Relaxed surfaces of SrLa3Ru2Cr2O12 (P1)

Miller indices refer to the conventional cell with roughly a = 5.5 Å, b = 5.5 Å, c = 7.8 Å, alpha = 89.9°, beta = 90.1°, gamma = 89.1°. A slab's termination, or an adsorbate's site, needn't be the most stable one. Unless it was free, the lattice is the bulk crystal's, which may come from another functional.

A (001) slab (4 Cr, 6 La, 24 O, 4 Ru and 2 Sr atoms, net moment 6 μB), relaxed in r2SCAN with the first 18 atoms held:
40
Lattice="5.5439 0 0 0.0924 5.5464 0 0 0 29.6933" pbc="T T F"
O 5.193 2.768 11.744
O 3.161 0.116 11.8
La 2.797 2.605 11.774
La 0.125 5.366 11.766
O 1.228 1.202 13.449
O 1.64 4.016 13.37
Ru 5.573 2.773 13.741
Cr 2.855 5.545 13.747
O 4.375 4.336 13.93
O 3.919 1.574 14.032
Sr 5.48 0.157 15.692
O 0.434 2.778 15.723
La 2.819 2.935 15.693
O 2.491 5.398 15.661
O 3.966 1.636 17.359
O 4.405 4.329 17.446
Cr 5.564 2.763 17.64
Ru 2.846 5.54 17.643
O 2.68 5.486 7.713
O 0.405 2.82 7.805
Sr 0.027 0.248 7.973
La 2.696 3.089 8.054
O 3.939 1.744 9.483
O 4.537 4.441 9.624
Ru 2.792 0.032 9.756
Cr 5.572 2.803 9.766
O 1.134 1.18 10.016
O 1.668 3.895 10.085
O 1.209 1.195 17.915
O 1.61 3.941 18
O 3.133 0.138 19.604
O 5.217 2.664 19.572
La 2.782 2.687 19.749
La 0.112 5.483 19.736
O 1.465 4.145 21.164
O 1.405 1.326 21.304
Ru 5.511 2.706 21.51
Cr 2.916 5.51 21.455
O 4.193 4.108 21.589
O 4.174 1.292 21.728

A (001) slab (4 Cr, 6 La, 24 O, 4 Ru and 2 Sr atoms, net moment 6 μB), relaxed in r2SCAN with the first 14 atoms held:
40
Lattice="5.5439 0 0 0.0924 5.5464 0 0 0 29.6854" pbc="T T F"
Ru 5.573 2.773 12.042
Cr 2.855 5.545 12.048
O 4.375 4.336 12.231
O 3.919 1.574 12.334
Sr 5.48 0.157 13.993
O 0.434 2.778 14.024
La 2.819 2.935 13.995
O 2.491 5.398 13.963
O 3.966 1.636 15.661
O 4.405 4.329 15.747
Cr 5.564 2.763 15.942
Ru 2.846 5.54 15.945
O 1.188 1.202 16.238
O 1.586 3.937 16.301
O 4.195 1.334 7.981
O 4.194 4.074 8.088
Cr 5.504 2.686 8.236
Ru 2.909 5.487 8.189
O 1.379 1.332 8.394
O 1.404 4.07 8.52
La 2.771 2.673 9.95
La 0.114 5.471 9.951
O 3.131 0.101 10.115
O 5.185 2.651 10.089
O 1.626 4.007 11.669
O 1.216 1.208 11.772
O 3.124 0.126 17.946
La 2.806 2.583 17.876
O 5.204 2.769 17.893
La 0.105 5.348 17.915
O 1.715 3.923 19.58
O 1.128 1.09 19.704
Ru 5.535 2.762 19.926
Cr 2.839 5.536 19.918
O 4.434 4.428 20.027
O 3.807 1.632 20.187
La 2.579 2.974 21.616
Sr 5.479 0.16 21.712
O 2.562 5.321 21.881
O 0.241 2.717 21.967

A (010) slab (4 Cr, 6 La, 24 O, 4 Ru and 2 Sr atoms, net moment 4 μB), relaxed in r2SCAN with the first 16 atoms held:
40
Lattice="5.5439 0 0 0.0121 7.841 0 0 0 26.3627" pbc="T T F"
La 0.137 1.972 11.612
O 2.515 5.918 11.645
Ru 2.87 3.935 11.788
Cr 2.879 7.832 11.791
O 3.266 1.937 11.907
Sr 0.053 5.887 11.95
O 1.332 0.289 12.994
O 1.305 3.643 12.996
O 4.082 4.22 13.43
O 4.036 7.547 13.366
La 2.902 1.965 14.396
O 5.298 1.995 14.559
Cr 0.137 3.94 14.557
O 0.55 5.857 14.572
Ru 0.146 7.839 14.565
La 2.936 5.887 14.728
O 3.794 7.726 8
O 3.772 4.044 8.126
La 2.904 1.955 8.876
O 0.315 5.837 8.899
Ru 5.477 7.79 8.991
O 5.309 1.994 9.056
Cr 5.395 3.985 9.102
La 2.808 5.899 9.156
O 1.614 3.635 10.123
O 1.695 0.292 10.194
O 4.51 4.109 10.72
O 4.526 7.698 10.722
O 1.699 3.601 15.626
O 1.809 0.295 15.673
O 4.516 7.674 16.14
O 4.511 4.15 16.164
La 0.239 1.991 17.198
Cr 2.774 0.069 17.261
O 2.785 5.957 17.308
O 3.286 1.948 17.379
Ru 2.919 3.942 17.396
Sr 0.247 5.921 17.532
O 1.221 0.22 18.253
O 1.326 3.798 18.36

A (11-2) slab (8 Cr, 12 La, 48 O, 8 Ru and 4 Sr atoms, net moment 12 μB), relaxed in r2SCAN with the first 32 atoms held:
80
Lattice="7.777 0 0 0.0103 11.1279 0 0 0 26.4217" pbc="T T F"
O 0.023 9.779 11.422
La 7.668 1.338 11.724
La 3.734 1.353 11.751
O 3.882 3.832 11.84
Cr 1.948 4.22 11.806
Ru 5.842 4.212 11.806
O 0.019 4.516 11.842
Cr 1.955 9.755 11.816
Ru 5.841 9.764 11.82
Sr 0.156 7.044 11.869
La 4.002 7.08 11.903
O 3.885 9.811 12.145
O 1.685 0.258 12.928
O 6.105 2.61 13.03
O 2.26 5.789 12.962
O 5.989 8.117 12.978
O 1.752 3.108 13.445
O 1.677 8.621 13.392
O 6.163 10.994 13.441
O 5.599 5.384 13.493
O 3.903 1.457 14.208
La 3.782 4.144 14.51
La 7.625 4.159 14.537
Ru 1.945 1.441 14.606
Cr 5.836 1.433 14.602
O 7.773 6.637 14.625
Ru 1.956 7.017 14.592
Cr 5.839 7.025 14.592
O 3.91 7.322 14.628
Sr 4.047 9.849 14.655
La 0.116 9.885 14.689
O 7.766 1.488 14.931
O 1.801 3.149 7.978
O 1.886 8.812 8.028
O 6.029 5.25 8.102
O 5.786 10.744 8.08
O 3.914 6.982 8.778
Ru 1.961 1.572 9.002
O 3.944 1.585 8.973
Sr 3.973 4.184 8.977
La 3.866 9.752 8.959
La 7.735 9.751 9.008
Cr 5.814 1.221 9.09
O 7.763 1.18 9.079
La 0.062 4.279 9.121
Cr 5.83 6.779 9.113
Ru 2.007 7.133 9.062
O 0.007 7.068 9.171
O 6.068 2.973 10.133
O 5.613 8.581 10.093
O 2.071 5.325 10.168
O 2.214 10.931 10.235
O 5.658 0.329 10.734
O 5.66 5.891 10.743
O 2.191 8.107 10.736
O 1.757 2.505 10.768
O 5.643 3.14 15.655
O 2.109 5.324 15.651
O 6.087 8.671 15.67
O 2.078 10.887 15.684
O 5.607 0.307 16.221
O 5.627 5.866 16.205
O 2.253 2.668 16.276
O 1.726 8.206 16.306
O 0.013 4.177 17.085
Cr 1.957 4.422 17.276
La 7.677 6.902 17.281
La 3.781 7.026 17.334
Cr 1.96 10.004 17.325
Sr 0.053 1.485 17.444
Ru 5.739 4.084 17.394
O 3.854 9.573 17.417
Ru 5.843 9.62 17.367
O 7.782 9.946 17.437
La 3.913 1.452 17.459
O 3.838 4.325 17.678
O 1.823 6.027 18.265
O 5.829 7.925 18.341
O 2.106 0.41 18.353
O 5.832 2.543 18.467

A (112) slab (8 Cr, 12 La, 48 O, 8 Ru and 4 Sr atoms, net moment 12 μB), relaxed in r2SCAN with the first 32 atoms held:
80
Lattice="7.777 0 0 0.001 11.1441 0 0 0 26.4039" pbc="T T F"
O 7.774 4.095 11.436
La 3.74 1.395 11.74
La 7.674 1.422 11.725
Ru 1.957 4.125 11.816
Cr 5.84 4.126 11.824
O 7.772 9.358 11.848
Ru 1.952 9.684 11.804
Cr 5.843 9.688 11.796
O 3.91 10.082 11.822
Sr 0.157 6.848 11.865
La 4.003 6.814 11.901
O 3.911 4.086 12.12
O 5.99 5.73 12.929
O 6.11 0.106 12.986
O 1.714 2.428 12.974
O 2.273 8.052 13.02
O 6.152 2.956 13.384
O 1.677 5.312 13.43
O 5.583 8.562 13.416
O 1.758 10.831 13.48
O 3.888 1.286 14.218
La 7.632 9.73 14.522
La 3.788 9.757 14.507
Cr 1.954 1.316 14.606
Ru 5.848 1.316 14.598
Sr 4.047 4.039 14.647
O 3.886 6.549 14.63
Cr 1.956 6.878 14.578
Ru 5.842 6.874 14.586
O 0.024 7.272 14.604
La 0.117 4.004 14.683
O 0.025 1.277 14.902
O 5.779 3.193 7.992
O 5.994 8.667 7.99
O 1.882 5.131 8.123
O 1.757 10.771 8.086
O 3.9 6.907 8.779
O 3.855 1.219 8.973
Ru 5.832 1.513 9.01
La 3.87 4.16 8.984
La 7.711 4.21 9.015
Ru 5.796 7.099 9.025
Sr 3.946 9.773 8.954
Cr 1.931 1.157 9.087
O 0.06 1.7 9.12
Cr 1.998 6.748 9.13
La 0.086 9.625 9.126
O 0.041 6.954 9.166
O 2.107 8.517 10.118
O 2.211 2.922 10.185
O 5.622 5.264 10.19
O 6.076 10.866 10.193
O 1.748 0.274 10.733
O 5.632 2.461 10.748
O 2.202 5.822 10.729
O 5.713 7.986 10.756
O 2.062 8.585 15.62
O 2.1 2.979 15.66
O 6.108 5.18 15.684
O 5.658 10.714 15.664
O 2.218 0.141 16.194
O 1.749 5.726 16.202
O 5.646 2.503 16.261
O 5.674 8.036 16.279
O 7.75 9.582 17.208
Cr 5.851 4.262 17.292
La 3.83 6.789 17.316
La 7.702 6.902 17.273
Ru 1.98 9.47 17.345
Cr 5.785 9.824 17.307
Sr 0.057 1.237 17.448
La 3.942 1.26 17.436
Ru 1.952 3.891 17.388
O 7.759 3.899 17.428
O 3.908 4.222 17.423
O 3.897 9.578 17.581
O 5.805 0.213 18.333
O 5.853 5.887 18.263
O 1.888 7.786 18.328
O 2.107 2.305 18.447

A (1-12) slab (8 Cr, 12 La, 48 O, 8 Ru and 4 Sr atoms, net moment 10 μB), relaxed in r2SCAN with the first 32 atoms held:
80
Lattice="7.9076 0 0 -0.0068 11.0476 0 0 0 26.4234" pbc="T T F"
O 3.974 7 11.398
O 3.981 1.033 11.746
Sr 4.016 4.325 11.725
Ru 1.961 1.468 11.834
Cr 5.92 1.469 11.842
O 7.849 1.891 11.822
La 0.112 4.296 11.756
Ru 1.958 6.975 11.825
Cr 5.904 6.975 11.821
La 7.793 9.63 11.938
La 3.809 9.668 11.912
O 7.844 7.046 12.26
O 5.631 8.545 13
O 1.707 10.929 13.02
O 5.557 2.933 13.084
O 2.22 5.457 13.075
O 6.155 0.24 13.34
O 2.253 2.678 13.429
O 5.641 5.824 13.401
O 2.323 8.257 13.37
O 0.018 4.26 14.158
Sr 0.06 1.586 14.485
La 4.063 1.557 14.516
O 0.018 9.342 14.505
Cr 1.948 4.236 14.581
Ru 5.91 4.236 14.585
Cr 1.957 9.777 14.602
Ru 5.906 9.777 14.593
O 3.886 10.199 14.582
La 3.837 6.891 14.698
La 7.761 6.929 14.671
O 3.887 4.307 15.02
O 5.932 5.788 7.956
O 5.815 0.339 8.067
O 2.15 7.95 8.1
O 2.05 2.328 8.223
O 0.036 9.679 8.74
Sr 0.016 6.984 8.854
O 7.885 3.873 9.031
La 3.93 6.946 9.024
Ru 5.95 9.744 8.998
La 7.837 1.36 9.143
Ru 5.9 4.319 9.064
O 3.841 4.502 9.109
Cr 1.895 9.488 9.12
La 3.841 1.274 9.198
Cr 1.95 3.963 9.159
O 3.889 9.755 9.361
O 1.741 0.203 10.164
O 5.693 2.604 10.173
O 1.631 5.723 10.224
O 6.112 8.134 10.2
O 6.163 5.351 10.706
O 6.3 10.99 10.742
O 2.126 3.119 10.789
O 1.736 8.61 10.75
O 1.865 0.438 15.641
O 6.142 2.643 15.692
O 1.738 5.891 15.664
O 5.715 8.117 15.662
O 1.693 3.137 16.234
O 6.244 5.498 16.157
O 2.109 8.653 16.219
O 6.201 11.011 16.282
O 3.963 1.52 17.064
Ru 1.813 1.358 17.341
Cr 5.941 1.718 17.267
O 4.007 6.685 17.255
Cr 5.898 7.244 17.307
La 7.886 9.717 17.349
Sr 4.001 9.943 17.275
La 3.813 4.182 17.421
Ru 1.981 6.896 17.38
O 7.861 7.212 17.377
La 7.843 4.28 17.452
O 7.856 1.642 17.713
O 5.799 3.326 18.284
O 5.927 8.801 18.28
O 1.872 5.226 18.42
O 1.927 10.883 18.382

A (100) slab (4 Cr, 6 La, 24 O, 4 Ru and 2 Sr atoms, net moment 6 μB), relaxed in r2SCAN with the first 16 atoms held:
40
Lattice="5.5472 0 0 -0.0042 7.841 0 0 0 26.4066" pbc="T T F"
O 2.854 5.842 11.437
Sr 0.252 1.949 11.773
Cr 2.859 3.897 11.816
Ru 2.865 7.838 11.819
La 5.46 5.863 11.869
O 2.882 1.979 12.227
O 1.318 4.191 13.011
O 1.315 7.545 13.043
O 4.06 4.254 13.363
O 4.135 7.465 13.409
O 5.536 1.914 14.24
La 3.078 1.945 14.609
Ru 0.136 3.896 14.596
La 2.743 5.868 14.587
Cr 0.137 7.84 14.599
O 0.261 5.893 14.992
O 3.777 3.994 8.043
O 3.764 7.739 8.163
O 5.541 1.913 8.789
La 2.918 1.946 9.005
Ru 5.454 3.857 9.042
Cr 5.393 0.019 9.148
La 2.726 5.86 9.052
O 0.096 5.894 9.225
O 1.627 0.21 10.138
O 1.706 3.684 10.214
O 4.519 0.128 10.772
O 4.526 3.77 10.772
O 1.845 0.166 15.619
O 1.824 3.659 15.633
O 4.499 0.199 16.161
O 4.448 3.72 16.17
O 2.925 5.84 17.113
Cr 2.657 3.881 17.275
Ru 2.738 0.072 17.368
La 5.537 5.885 17.382
Sr 0.141 1.964 17.528
O 2.859 1.993 17.622
O 1.098 4.102 18.254
O 1.175 7.676 18.392

A (110) slab (6 Cr, 9 La, 36 O, 6 Ru and 3 Sr atoms, net moment 9 μB), relaxed in r2SCAN with the first 20 atoms held:
60
Lattice="7.841 0 0 -0.0056 7.777 0 0 0 26.0085" pbc="T T F"
O 1.911 1.789 11.774
O 7.542 0.004 11.882
O 5.832 5.557 11.851
O 4.182 7.757 11.86
Ru 3.893 1.938 12.129
Cr 7.837 1.938 12.134
Cr 3.887 5.824 12.121
Ru 7.828 5.821 12.128
O 0.177 3.867 12.37
O 3.693 3.894 12.392
O 1.969 6.102 12.424
O 5.89 2.133 12.497
La 5.863 0.103 13.982
La 5.852 4.037 14.012
O 0.279 1.626 14.063
O 3.606 1.617 14.144
O 4.244 6.085 14.061
O 7.454 6.064 14.148
Sr 1.937 3.732 14.185
La 1.935 7.663 14.235
O 1.906 5.796 7.951
O 5.828 1.86 8.121
O 3.933 3.879 8.153
O 7.806 3.864 8.175
Cr 3.913 1.933 8.319
Ru 7.819 1.935 8.283
Cr 0.084 5.818 8.302
Ru 3.81 5.807 8.253
O 0.007 7.763 8.393
O 3.871 7.763 8.409
O 1.985 1.972 8.593
O 5.902 5.872 8.564
La 5.862 0.049 9.934
La 5.863 3.942 9.907
La 1.944 3.763 10.093
Sr 1.943 7.681 10.109
O 7.489 2.129 10.201
O 4.219 2.183 10.17
O 0.323 5.588 10.159
O 3.593 5.573 10.192
O 5.826 1.648 15.791
O 4.27 3.858 15.884
O 7.386 3.973 15.932
O 1.872 5.486 15.911
Cr 3.914 1.95 16.091
Ru 7.836 1.979 16.117
Ru 3.92 5.848 16.113
Cr 7.8 5.879 16.116
O 3.645 0.039 16.307
O 0.364 7.765 16.32
O 2.018 2.261 16.422
O 5.906 6.259 16.397
La 6.025 0.384 17.765
La 1.838 4.031 17.843
La 5.817 4.063 17.778
Sr 2.032 7.755 17.984
O 4.33 2.097 18.08
O 0.119 5.623 18.126
O 7.607 2.213 18.207
O 3.72 5.568 18.157

A (1-10) slab (6 Cr, 9 La, 36 O, 6 Ru and 3 Sr atoms, net moment 9 μB), relaxed in r2SCAN with the first 20 atoms held:
60
Lattice="7.841 0 0 0.0115 7.9076 0 0 0 25.7859" pbc="T T F"
Sr 1.963 7.834 11.708
O 0.192 1.741 11.842
La 1.958 3.83 11.751
O 4.205 6.205 11.844
O 3.708 1.719 11.87
O 7.559 6.183 11.868
La 5.866 0.099 12.013
La 5.881 4.083 11.968
O 5.847 2.261 13.532
O 3.624 3.921 13.482
O 0.297 4.003 13.491
O 1.928 6.292 13.653
Cr 3.901 1.991 13.8
Ru 7.843 1.984 13.796
Cr 0.013 5.932 13.802
Ru 3.91 5.937 13.802
O 5.908 5.569 13.997
O 7.48 7.872 14.04
O 4.258 0.051 14.061
O 1.983 1.688 14.077
O 4.256 2.262 7.833
O 0.206 5.711 7.751
O 7.455 2.194 7.91
O 3.714 5.841 7.852
Sr 2.091 3.907 8.011
La 1.876 7.441 8.067
La 5.773 0.38 8.202
La 6.007 4.123 8.232
O 0.226 0.076 9.557
O 5.839 6.369 9.598
O 3.554 7.899 9.593
O 1.912 2.331 9.742
Ru 7.822 5.95 9.84
Cr 0.006 1.999 9.879
Ru 3.908 2.013 9.868
Cr 3.945 5.968 9.854
O 2.015 5.597 10.028
O 5.909 1.663 10.124
O 7.487 3.921 10.128
O 4.352 4.047 10.052
O 4.135 2.325 15.708
O 7.63 2.279 15.723
Sr 1.962 3.859 15.741
O 0.207 5.659 15.729
O 3.672 5.692 15.726
La 1.959 7.82 15.774
La 5.876 0.042 15.97
La 5.887 4.014 16.036
O 0.085 0.038 17.296
O 3.843 7.883 17.274
O 5.872 5.992 17.424
O 1.963 2.006 17.505
Cr 0.022 2.023 17.57
Ru 3.9 2.023 17.603
Ru 0.092 5.871 17.65
Cr 3.855 5.87 17.579
O 5.866 1.89 17.7
O 7.721 3.934 17.847
O 4.026 4 17.822
O 1.963 5.926 17.835

A (111) slab (6 Cr, 9 La, 36 O, 6 Ru and 3 Sr atoms, net moment 5 μB), relaxed in r2SCAN with the first 23 atoms held:
60
Lattice="7.777 0 0 3.8918 8.7866 0 0 0 26.7499" pbc="T T F"
O 6.152 5.504 11.348
O 7.771 0.519 11.393
O 6.11 2.674 11.873
Sr 4.047 6.93 12.204
La 7.894 6.909 12.249
O 1.757 2.433 12.475
O 3.888 4.183 12.668
O 6.164 8.438 12.918
Cr 1.954 4.335 13.027
Ru 5.848 4.332 13.019
O 5.582 0.261 13.133
O 7.802 4.391 13.32
O 9.881 6.207 13.567
La 3.787 1.739 13.789
La 7.631 1.718 13.811
O 5.568 5.968 14.175
O 5.605 3.089 14.655
O 3.915 8.2 14.668
Cr 5.847 7.818 14.767
Ru 9.733 7.816 14.776
O 2.266 3.719 14.877
O 7.777 7.521 14.922
O 2.224 0.889 15.402
O 9.938 7.296 7.938
Sr 8.066 8.64 8.829
La 3.86 8.57 8.973
O 5.569 4.155 9.083
O 7.741 5.818 9.104
Ru 9.67 6.01 9.329
O 6.148 1.353 9.397
O 1.701 1.939 9.522
Cr 5.855 5.936 9.573
O 3.907 6.214 9.753
O 6.022 7.935 9.889
La 7.577 3.408 10.136
La 3.715 3.534 10.302
O 9.475 7.783 10.723
O 3.913 1.185 11.111
O 9.468 4.843 11.052
Ru 1.959 0.821 11.191
Cr 5.837 0.815 11.261
Sr 7.91 5.032 15.736
La 3.97 5.006 15.795
O 5.707 0.655 16.002
O 7.779 2.337 16.245
O 9.976 6.513 16.239
Cr 5.832 2.575 16.456
Ru 1.982 2.536 16.639
O 5.684 7.452 16.724
O 3.953 2.503 16.751
La 7.715 8.721 17.386
La 11.603 8.745 17.366
O 6.021 4.059 17.479
O 1.862 4.196 17.52
Ru 5.856 5.924 18.007
O 7.771 6.266 17.992
O 1.85 1.244 18.064
Cr 9.732 6.141 18.052
O 3.931 6.022 18.153
O 9.742 7.973 18.521
